Relaxed crystal structures

MnNi6Ge (P4/mmm), relaxed in r2SCAN:
{"group": "P4/mmm", "cell": {"a": 5.007, "c": 3.549}, "sites": [["Mn", "1a", 0, 0, 0], ["Ni", "2f", 0, 0.5, 0], ["Ni", "4k", 0.2505, 0.2505, 0.5], ["Ge", "1c", 0.5, 0.5, 0]]}
